Relaxed surfaces of IrCuTe4 (P2/m)

Miller indices refer to the conventional cell with roughly a = 5.5 Å, b = 4.0 Å, c = 6.5 Å, beta = 90.3°. A slab's termination, or an adsorbate's site, needn't be the most stable one. Unless it was free, the lattice is the bulk crystal's, which may come from another functional.

A (100) slab (6 Cu, 6 Ir and 24 Te atoms), relaxed in r2SCAN+rVV10:
36
Lattice="6.6606 0 0 0 8.1366 0 0 0 30.4945" pbc="T T F"
Te 6.084 6.102 8.24
Te 6.014 2.034 8.275
Te 2.361 4.216 8.686
Te 2.361 7.989 8.686
Cu 3.594 2.034 9.12
Ir 0.032 4.088 9.939
Ir 0.032 8.116 9.939
Te 4.233 4.091 10.864
Te 4.233 8.114 10.864
Te 0.854 2.034 11.37
Te 0.852 6.102 11.419
Cu 3.342 2.034 12.433
Cu 3.323 6.102 12.557
Te 5.912 2.034 13.74
Te 5.905 6.102 13.755
Te 2.559 0.017 14.125
Te 2.559 4.051 14.125
Ir 0.118 0 15.247
Ir 0.118 4.068 15.247
Te 4.337 4.085 16.369
Te 4.337 8.12 16.369
Te 0.992 2.034 16.74
Te 0.985 6.102 16.755
Cu 3.573 2.034 17.937
Cu 3.554 6.102 18.062
Te 6.045 2.034 19.076
Te 6.043 6.102 19.124
Te 2.664 0.022 19.631
Te 2.664 4.046 19.631
Ir 0.204 0.02 20.556
Ir 0.204 4.048 20.556
Cu 3.302 6.102 21.375
Te 4.535 0.147 21.809
Te 4.535 3.921 21.809
Te 0.882 6.102 22.219
Te 0.813 2.034 22.254

A (100) slab (3 Cu, 3 Ir and 12 Te atoms), relaxed in r2SCAN+rVV10 with the first 6 atoms held:
18
Lattice="4.0683 0 0 0 6.6606 0 0 0 29.3" pbc="T T F"
Cu 2.034 3.389 12.552
Te 2.034 5.911 13.746
Te 0 2.546 14.125
Ir 0 0.118 15.247
Te 0 4.35 16.369
Te 2.034 0.986 16.749
Te 2.034 5.961 8.305
Te 0 2.235 8.478
Cu 2.034 3.527 9.392
Ir 0 0.046 9.941
Te 0 4.309 10.903
Te 2.034 0.901 11.387
Cu 2.034 3.56 18.059
Te 2.034 6.061 19.106
Te 0 2.702 19.635
Ir 0 0.22 20.564
Te 0 4.524 21.773
Te 2.034 0.783 22.254

A (10-1) slab (4 Cu, 4 Ir and 16 Te atoms), relaxed in r2SCAN+rVV10:
24
Lattice="4.0683 0 0 0 8.4779 0 0 0 30.4485" pbc="T T F"
Te 2.034 5.196 7.244
Te 0 2.545 8.077
Ir 0 5.092 9
Cu 2.034 1.029 9.067
Te 0 7.762 9.383
Te 2.034 4.881 10.639
Te 2.034 2.139 11.43
Te 0 7.749 12.339
Cu 2.034 6.108 12.984
Ir 0 1.809 13.119
Te 0 4.41 13.804
Te 2.034 1.507 14.825
Te 2.034 7.238 15.624
Te 0 4.335 16.645
Ir 0 6.936 17.329
Cu 2.034 2.637 17.464
Te 0 0.996 18.109
Te 2.034 6.606 19.019
Te 2.034 3.864 19.809
Te 0 0.983 21.066
Ir 0 3.653 21.448
Cu 2.034 7.717 21.382
Te 0 6.2 22.372
Te 2.034 3.549 23.204

A (101) slab (4 Cu, 4 Ir and 16 Te atoms), relaxed in r2SCAN+rVV10 with the first 10 atoms held:
24
Lattice="4.0683 0 0 0 8.6613 0 0 0 29.7828" pbc="T T F"
Te 0 7.459 11.94
Te 2.034 1.835 13.061
Ir 0 3.448 13.696
Cu 2.034 7.779 13.696
Te 2.034 5.062 14.331
Te 0 8.099 15.452
Te 0 2.246 16.086
Te 2.034 5.283 17.207
Cu 2.034 2.566 17.842
Ir 0 6.897 17.842
Te 0 1.261 7.281
Te 0 3.958 7.739
Te 2.034 7.141 8.665
Cu 2.034 4.49 9.456
Ir 0 0.019 9.643
Te 2.034 1.605 10.218
Te 0 4.678 11.285
Te 2.034 8.449 18.56
Te 0 2.658 19.657
Cu 2.034 4.217 20.312
Te 0 5.823 20.267
Te 2.034 8.546 21.475
Ir 0 1.506 21.882
Te 2.034 3.02 22.72

A (10-2) slab (5 Cu, 5 Ir and 20 Te atoms), relaxed in r2SCAN+rVV10 with the first 13 atoms held:
30
Lattice="4.0683 0 0 0 12.5519 0 0 0 28.792" pbc="T T F"
Ir 0 11.39 11.535
Te 0 4.611 12.884
Te 2.034 7.664 12.882
Te 0 1.045 13.047
Cu 2.034 2.828 12.966
Te 2.034 10.544 13.049
Ir 0 6.818 14.396
Te 0 0.04 15.745
Te 2.034 3.092 15.743
Cu 2.034 10.809 15.827
Te 2.034 5.973 15.91
Te 0 9.025 15.908
Ir 0 2.247 17.257
Te 2.034 4.037 7.282
Ir 0 3.538 8.883
Te 0 9.211 9.846
Te 2.034 12.198 9.967
Te 0 5.752 10.119
Te 2.034 2.555 10.238
Cu 2.034 7.532 10.307
Cu 2.034 6.254 18.478
Te 2.034 11.055 18.502
Te 2.034 1.328 18.679
Te 0 8.002 18.682
Te 0 4.393 18.937
Ir 0 10.323 19.981
Cu 2.034 1.444 21.259
Te 0 3.084 21.512
Te 2.034 9.535 21.583
Te 0 12.293 21.773
